Relaxed structures: IrTl on amorphous HfO2

The learned potential PET-MAD made the oxide and the electrode by melting and quenching. DFT then relaxed the atoms toward forces of 0.1 eV/Å.

A periodic stack of oxide and electrode (Hf42Ir29O84Tl28), relaxed in r2SCAN:
183
Lattice="10.5 0 0 0 10.5 0 0 0 27.4941" pbc="T T T"
O 9.702 0.495 0.173
Hf 2.839 2.199 0.22
Hf 5.423 0.153 0.542
O 8.572 3.734 0.474
O 1.611 6.173 0.453
Hf 5.895 7.319 0.512
Hf 6.606 3.181 0.575
O 4.263 8.941 0.817
O 1.395 8.789 0.927
O 4.088 6.533 0.981
O 6.918 9.135 1.01
O 9.733 5.812 1.233
O 4.76 2.119 1.271
O 9.474 8.58 1.338
O 2.178 0.827 1.603
Hf 10.491 3.946 1.609
O 7.296 6.57 1.826
Hf 0.162 10.333 1.787
O 2.038 3.417 1.904
Hf 3.608 4.861 2.042
O 5.576 4.361 2.139
Hf 0.465 7.204 2.053
O 10.38 2.012 2.358
O 7.213 2.558 2.507
O 5.415 0.153 2.586
Hf 7.877 8.499 2.797
O 8.798 10.467 2.824
O 0.847 5.365 3.13
Hf 3.966 9.236 3.064
O 2.286 7.883 3.156
O 5.562 8.115 3.275
Hf 1.987 1.88 3.42
Hf 5.433 2.086 3.41
Hf 7.197 4.96 3.357
O 9.053 4.014 3.604
Hf 8.755 1.773 3.694
O 3.666 3.193 3.7
O 9.554 7.594 3.658
O 0.951 0.015 3.804
O 3.681 5.76 3.782
O 3.643 0.703 4.151
O 7.263 6.534 4.525
O 5.988 4.004 4.647
O 6.888 1.324 4.72
O 7.513 9.063 4.732
O 0.864 2.746 4.783
Hf 0.32 4.629 4.936
Hf 2.614 7.115 5.038
O 3.845 8.774 5.113
Hf 4.121 4.38 5.397
O 9.358 0.988 5.455
Hf 5.802 7.837 5.458
O 0.905 8.074 5.618
O 2.101 5.185 5.721
Hf 8.889 7.427 5.717
Hf 0.482 10.051 5.738
Hf 7.637 0.023 6.136
Hf 3.96 0.542 6.132
O 9.631 5.658 6.103
O 4.514 6.35 6.053
O 4.167 2.495 6.254
O 5.667 9.968 6.514
O 2.123 0.181 6.623
O 9.273 9.264 6.618
O 7.183 7.574 6.855
Tl 7.684 1.871 8.618
Tl 0.171 3.348 8.73
Tl 1.986 7.727 8.868
Tl 5.424 7.845 8.945
Tl 0.2 0.059 9.22
Tl 6.866 5.186 9.508
Tl 8.215 8.509 10.299
Tl 3.001 2.48 10.42
Tl 10.098 5.834 10.653
Ir 8.52 3.488 10.931
Ir 8.501 0.869 10.989
Tl 3.105 5.479 11.176
Ir 0.309 2.075 11.412
Tl 5.902 0.422 11.514
Tl 2.999 9.87 11.514
Ir 1.452 7.645 11.746
Ir 10.391 9.871 11.947
Tl 6.001 3.442 12.172
Tl 5.812 7.34 12.346
Ir 7.825 5.468 12.887
Ir 9.566 7.527 12.858
Ir 10.071 4.032 13.012
Ir 7.88 9.619 12.997
Ir 4.048 1.607 13.084
Ir 2.005 3.491 13.143
Ir 1.471 0.944 13.461
Ir 9.374 1.256 13.488
Ir 3.393 7.718 13.636
Ir 1.194 6.054 13.742
Ir 1.068 8.8 14.067
Tl 3.975 5.076 14.278
Ir 8.119 3.282 14.527
Ir 5.673 9.244 14.56
Ir 7.622 7.588 14.663
Ir 3.276 10.056 14.706
Ir 7.178 0.833 14.858
Ir 5.494 2.898 14.974
Ir 9.302 5.585 14.982
Ir 9.265 9.588 15.185
Ir 2.849 2.151 15.336
Ir 6.644 5.222 15.328
Tl 0.661 3.764 15.825
Ir 1.003 0.17 15.935
Ir 5.017 0.742 16.14
Ir 9.323 1.587 16.161
Tl 4.699 7.281 16.296
Tl 0.555 7.374 16.458
Tl 7.606 3.413 17.407
Tl 3.909 3.88 17.386
Tl 7.59 10.054 17.413
Tl 8.03 6.633 17.458
Tl 2.937 10.038 17.737
Tl 0.396 1.839 18.36
Tl 2.637 6.738 18.826
Tl 5.466 1.495 18.855
Tl 10.228 9.107 19.231
Tl 5.491 8.417 19.347
O 10.388 6.669 20.547
O 2.873 1.191 20.606
O 7.345 4.83 20.608
O 7.638 8.274 20.984
Hf 8.393 6.46 21.065
Hf 1.418 2.404 21.223
O 5.526 10.245 21.354
O 1.826 4.34 21.458
O 10.101 2.082 21.762
Hf 4.205 1.038 22.041
O 4.719 3.175 22.028
Hf 0.998 6.188 22.161
Hf 6.438 4.326 22.287
Hf 7.002 9.446 22.468
O 9.051 10.105 22.522
O 6.988 6.215 22.701
O 3.052 6.298 22.71
O 9.527 6.033 22.75
O 2.414 2.179 23.028
O 3.106 9.899 23.05
O 7.968 3.427 23.147
Hf 3.207 4.194 23.146
O 6.994 0.899 23.324
Hf 8.989 1.516 23.277
O 1.102 7.961 23.274
O 5.351 8.284 23.503
Hf 3.3 8.016 23.837
O 5.086 4.956 23.912
O 1.031 4.949 23.954
O 8.031 8.416 24.041
Hf 10.077 9.078 24
O 4.608 1.216 24.119
Hf 9.355 4.709 24.22
O 0.418 0.411 24.349
Hf 6.671 7.088 24.575
O 9.898 2.847 24.673
Hf 2.848 0.511 24.792
O 3.065 3.853 25.123
O 7.709 5.375 25.174
Hf 6.291 1.159 25.279
O 8.496 0.718 25.36
O 2.641 6.631 25.566
O 2.932 9.124 25.574
Hf 4.847 4.77 25.909
O 9.884 8.809 25.915
O 5.97 3.084 26.013
O 10.069 5.465 26.011
O 5.161 6.896 26.013
Hf 10.344 1.553 26.095
Hf 1.567 5.022 26.071
O 6.289 9.819 26.094
O 1.757 1.165 26.355
O 4.179 0.975 26.582
O 7.603 7.516 26.661
Hf 8.313 9.562 26.872
O 0.765 3.283 27.216
Hf 8.416 5.709 27.196
Hf 2.767 7.818 27.313
O 3.52 4.178 27.438
O 6.362 5.178 27.384
O 7.006 1.265 27.463

A periodic stack of oxide and electrode (Hf42Ir29O84Tl28), relaxed in r2SCAN:
183
Lattice="10.5 0 0 0 10.5 0 0 0 27.5816" pbc="T T T"
Hf 1.457 0.512 0.231
O 0.918 9.075 0.285
O 9.634 0.571 0.519
Hf 5.073 5.67 0.493
O 3.326 7.459 0.513
Hf 8.188 3.765 0.684
O 9.547 7.353 0.7
O 7.646 9.172 0.662
O 7.255 5.503 0.807
Hf 4.141 2.772 1.108
O 5.686 1.132 1.202
Hf 1.32 7.33 1.221
O 10.099 3.489 1.644
O 5.669 7.3 1.629
O 2.885 10.169 1.64
O 2.225 3.41 1.667
Hf 7.716 7.362 1.669
Hf 4.489 8.989 1.828
O 4.597 4.624 2.107
O 1.034 1.032 2.183
O 7.746 2.563 2.205
Hf 9.562 1.417 2.445
O 0.926 5.891 2.604
O 0.519 8.44 2.908
O 8.088 0.26 3.122
O 4.472 2.315 3.114
Hf 6.337 1.384 3.155
O 3.14 8.143 3.208
Hf 1.064 3.91 3.364
O 7.631 8.255 3.401
Hf 1.702 10.021 3.404
O 5.274 9.98 3.418
O 8.209 5.825 3.47
O 9.824 2.676 4.064
Hf 4.616 4.172 4.095
Hf 10.43 6.899 4.221
O 10.4 0.166 4.304
O 2.79 4.957 4.288
O 6.559 3.243 4.479
O 5.24 6.072 4.558
O 1.795 2.51 4.662
Hf 8.495 4.186 4.806
O 10.402 4.959 4.824
Hf 3.235 6.955 4.79
Hf 7.077 6.909 4.946
Hf 8.317 9.708 4.882
O 2.953 0.049 4.954
O 6.672 0.723 5.178
O 1.405 7.321 5.391
O 9.103 7.856 5.374
Hf 4.951 9.812 5.481
O 6.686 8.735 5.775
Hf 10.189 1.578 5.878
O 4.412 3.22 5.957
Hf 2.895 1.756 6.093
O 7.687 5.44 6.093
O 4.088 8.157 6.051
O 8.469 2.715 6.287
Hf 6.244 2.31 6.383
O 9.13 0.048 6.521
O 4.724 0.854 6.791
O 1.237 1.586 7.118
Tl 10.088 7.9 7.946
Tl 7.597 0.631 8.658
Tl 6.543 3.926 8.921
Tl 10.237 4.695 8.935
Tl 5.894 7.779 8.967
Tl 2.561 6.546 9.542
Tl 3.164 3.045 10.269
Tl 1.258 9.554 10.282
Tl 4.713 0.198 10.352
Tl 8.425 9.372 10.849
Ir 8.396 4.654 11.068
Tl 10.212 2.16 11.213
Ir 5.631 4.877 11.272
Ir 7.102 6.883 11.44
Ir 4.578 7.21 11.514
Tl 7.062 2.278 11.792
Ir 0.642 4.901 11.78
Ir 9.528 6.854 11.99
Ir 3.199 5.143 12.204
Ir 1.53 7.236 12.267
Ir 3.276 9.332 12.344
Ir 3.678 1.372 12.726
Ir 1.264 0.519 12.752
Ir 10.061 9.095 13.02
Tl 6.102 9.017 13.089
Ir 1.798 3.053 13.244
Ir 4.946 3.542 13.294
Ir 8.182 0.317 13.534
Tl 8.88 4.509 13.728
Ir 3.595 7.32 13.958
Ir 5.955 1.323 14.186
Ir 10.129 1.928 14.28
Tl 5.962 6.064 14.509
Ir 1.608 8.841 14.548
Ir 3.101 4.83 14.746
Ir 3.938 10.14 14.745
Ir 6.628 3.55 15.33
Tl 0.774 6.26 15.341
Tl 8.236 7.94 15.341
Ir 3.809 2.322 15.379
Ir 9.901 10.064 15.385
Ir 1.75 0.785 15.543
Ir 8.05 1.52 15.904
Ir 1.324 3.344 15.854
Ir 9.236 3.813 16.315
Tl 3.891 7.879 16.666
Tl 5.514 0.407 16.949
Ir 10.344 1.565 17.118
Tl 4.625 4.555 17.204
Tl 7.835 5.796 17.586
Tl 1.275 9.303 17.658
Tl 8.534 9.997 17.962
Tl 2.79 1.955 18.127
Tl 0.595 4.389 18.378
Tl 7.15 2.807 18.455
Tl 6.064 8.172 19.033
Tl 10.161 1.727 19.971
O 1.669 0.022 20.746
O 4.006 4.968 20.671
O 1.619 6.933 20.749
O 4.531 1.474 21.034
Hf 2.154 5.047 21.063
O 9.507 8.382 21.245
Hf 1.109 8.713 21.467
O 1.809 2.967 21.61
O 8.137 1.081 21.729
O 5.197 7.488 21.677
Hf 5.516 5.481 21.847
Hf 2.798 1.177 21.906
O 6.549 3.599 21.95
Hf 6.198 1.51 22.206
O 9.986 4.609 22.301
O 6.444 9.922 22.343
Hf 8.591 9.736 22.448
O 7.467 5.854 22.57
Hf 9.459 6.66 22.624
Hf 4.772 8.998 22.85
O 2.685 9.264 22.785
O 2.304 5.034 23.095
O 0.657 7.522 23.171
O 10.476 9.976 23.157
Hf 8.133 3.921 23.301
O 4.415 0.68 23.402
Hf 0.961 3.484 23.509
O 8.13 8.07 23.556
O 4.918 5.655 23.675
O 2.01 1.728 23.858
O 7.052 2.208 24
O 9.67 2.724 24.245
O 9.229 5.734 24.414
Hf 6.819 6.742 24.607
O 5.38 8.355 24.604
Hf 1.17 8.988 24.565
O 7.066 4.64 24.934
O 4.243 3.267 24.966
Hf 3.307 5.253 24.999
O 2.601 7.206 25.139
Hf 3.528 1.297 25.174
O 1.54 4.197 25.337
Hf 6.116 3.01 25.624
O 2.87 9.849 25.628
O 10.341 7.985 25.678
O 5.453 1.063 25.874
Hf 9.501 1.582 25.917
O 8.221 10.394 25.902
O 0.316 10.486 25.858
O 5.046 6.352 26.129
Hf 3.993 8.184 26.202
Hf 9.578 6.213 26.318
O 7.797 7.187 26.262
O 9.528 4.26 26.838
O 0.644 2.208 26.904
O 7.75 2.235 26.891
Hf 9.435 9.191 27.114
Hf 6.632 0.182 27.245
O 3.134 1.661 27.241
O 3.322 4.642 27.215
O 0.928 6.008 27.346
Hf 1.278 4.026 27.49
O 5.097 9.364 27.451
O 5.719 3.657 27.571

A periodic stack of oxide and electrode (Hf42Ir29O84Tl28), relaxed in r2SCAN:
183
Lattice="10.5 0 0 0 10.5 0 0 0 27.4359" pbc="T T T"
Hf 8.897 9.127 0.162
Hf 5.865 6.659 0.268
O 4.864 0.04 0.424
O 2.18 0.135 0.613
O 10.213 7.643 0.719
O 7.166 8.42 0.819
O 1.729 5.046 0.855
O 7.225 0.805 1.147
O 5.167 3.141 1.056
O 2.275 7.816 1.155
O 7.28 5.481 1.368
O 4.21 5.599 1.415
O 4.727 8.154 1.367
O 9.767 4.676 1.515
O 0.27 2.041 1.693
O 2.822 2.892 1.735
O 9.812 9.881 1.854
Hf 5.96 9.797 2.121
Hf 0.996 3.887 2.349
Hf 8.838 1.244 2.387
Hf 2.748 0.888 2.452
Hf 0.454 8.239 2.598
O 7.96 3.017 2.833
Hf 4.477 3.919 2.785
O 4.572 0.589 2.893
Hf 3.715 7.159 2.906
Hf 8.427 4.969 3.085
O 1.956 9.655 3.197
O 1.67 6.643 3.329
O 9.443 6.898 3.267
O 7.538 10.337 3.422
O 5.088 5.677 3.666
O 5.174 8.609 3.722
O 2.597 4.282 3.779
O 10.188 4.038 3.996
O 9.698 1.093 4.248
O 2.111 1.603 4.287
O 4.976 3.004 4.557
O 10.446 8.874 4.599
O 7.682 5.805 4.855
O 3.398 7.293 4.994
Hf 1.308 10.317 5.129
Hf 1.948 5.818 5.214
Hf 9.21 7.257 5.24
Hf 8.038 0.016 5.318
Hf 10.055 2.613 5.599
Hf 3.019 3.001 5.632
Hf 4.712 8.98 5.637
Hf 5.601 5.701 5.654
O 6.073 0.177 5.783
O 8.191 8.731 6.047
O 2.923 9.755 6.031
O 8.123 2.011 6.092
O 1.232 3.78 6.108
O 3.638 4.94 6.104
O 0.318 6.52 6.096
Hf 5.994 2.34 6.295
O 0.485 1.095 6.454
O 5.588 7.449 6.544
O 6.285 4.225 6.741
O 4.146 2.125 6.955
Tl 4.046 6.273 8.771
Tl 1 7.967 8.772
Tl 8.377 5.069 9.044
Tl 5.23 9.865 8.977
Tl 9.264 10.422 9.1
Tl 1.575 1.645 9.226
Tl 6.947 2.16 9.366
Tl 4.084 3.387 10.091
Ir 9.665 2.66 10.332
Tl 0.951 4.8 10.275
Tl 6.325 7.212 10.981
Ir 6.494 4.469 11.243
Tl 2.864 9.63 11.184
Tl 9.735 8.052 11.487
Ir 6.18 9.852 11.585
Ir 0.267 0.427 11.667
Ir 8.181 1.007 11.684
Tl 3.205 6.298 11.788
Ir 5.608 1.979 11.965
Ir 9.12 4.843 12
Ir 10.05 2.595 12.825
Tl 2.588 2.556 12.912
Ir 1.092 4.863 13.23
Ir 7.472 3.187 13.281
Ir 4.225 0.207 13.358
Ir 7.211 5.921 13.358
Ir 4.993 4.568 13.545
Ir 7.741 8.526 13.485
Ir 1.394 7.623 13.72
Ir 1.569 10.11 13.721
Ir 6.865 0.504 13.841
Ir 9.465 0.165 13.968
Ir 9.658 6.544 13.965
Tl 5.038 8.215 14.085
Ir 3.188 6.193 14.587
Ir 5.431 2.387 14.834
Ir 9.525 4.094 14.827
Ir 2.947 1.171 15.418
Ir 10.054 8.587 15.354
Ir 8.018 1.981 15.619
Ir 7.094 4.454 15.566
Ir 7.686 7.091 15.68
Tl 0.367 1.863 15.806
Ir 7.859 9.789 15.93
Tl 3.397 3.824 16.101
Ir 5.269 6.154 16.073
Tl 0.874 5.731 16.269
Tl 2.532 8.742 16.349
Tl 5.323 0.12 16.454
Tl 8.645 5.482 17.837
Tl 6.152 3.212 17.927
Tl 10.468 9.263 17.994
Tl 6.385 8.191 18.064
Tl 2.942 1.218 18.211
Tl 8.338 0.96 18.265
Tl 4.199 5.971 18.603
Tl 0.36 3.3 19.131
O 0.473 7.69 20.41
O 1.274 1.164 20.883
O 3.212 9.532 20.903
O 5.173 0.646 20.952
O 3.622 3.271 21.047
Hf 1.187 9.402 21.051
O 7.16 8.671 21.326
Hf 3.241 1.359 21.392
O 8.786 5.696 21.394
O 10.164 3.319 21.488
O 6.526 3.755 21.587
O 5.267 6.833 21.615
Hf 5.09 9.136 21.607
O 9.941 10.181 21.715
Hf 3.959 5.082 21.786
O 2.123 5.668 21.927
O 8.208 1.681 22.011
Hf 0.31 6.524 22.001
Hf 7.236 6.807 22.129
Hf 6.19 1.882 22.275
Hf 8.409 3.869 22.346
Hf 10.465 1.621 22.503
O 1.281 8.246 22.827
Hf 8.356 9.635 22.785
O 9.139 7.71 22.925
O 2.127 0.373 23.049
O 6.372 10.345 23.079
O 4.276 1.775 23.186
O 4.209 8.839 23.421
O 4.614 4.747 23.62
O 7.467 5.369 23.691
O 1.515 2.786 23.763
O 10.348 5.62 23.854
O 9.452 3.058 23.991
O 7.021 8.017 24.032
O 9.261 0.433 24.067
O 6.876 2.709 24.102
Hf 2.307 9.239 24.246
Hf 2.972 1.692 24.753
Hf 8.784 6.759 24.824
Hf 5.979 4.379 24.933
Hf 5.691 9.407 24.862
Hf 0.61 4.096 25.036
Hf 8.454 1.767 25.319
O 1.399 0.36 25.444
O 3.839 10.302 25.434
O 6.762 0.459 25.758
O 9.22 8.379 25.787
O 4.533 2.724 25.892
O 2.135 5.247 25.854
O 2.136 8.132 25.989
O 7.37 5.936 26.215
O 9.972 5.664 26.303
O 5.108 8.088 26.311
O 2.023 2.734 26.397
O 9.931 3.012 26.436
O 4.936 5.257 26.482
O 7.31 3.145 26.62
O 9.369 0.547 26.872
Hf 0.738 1.283 27.12
Hf 1.216 6.663 27.152
Hf 5.869 1.692 27.288
Hf 3.398 4.148 27.254
Hf 3.481 9.093 27.334
Hf 8.555 4.614 27.365
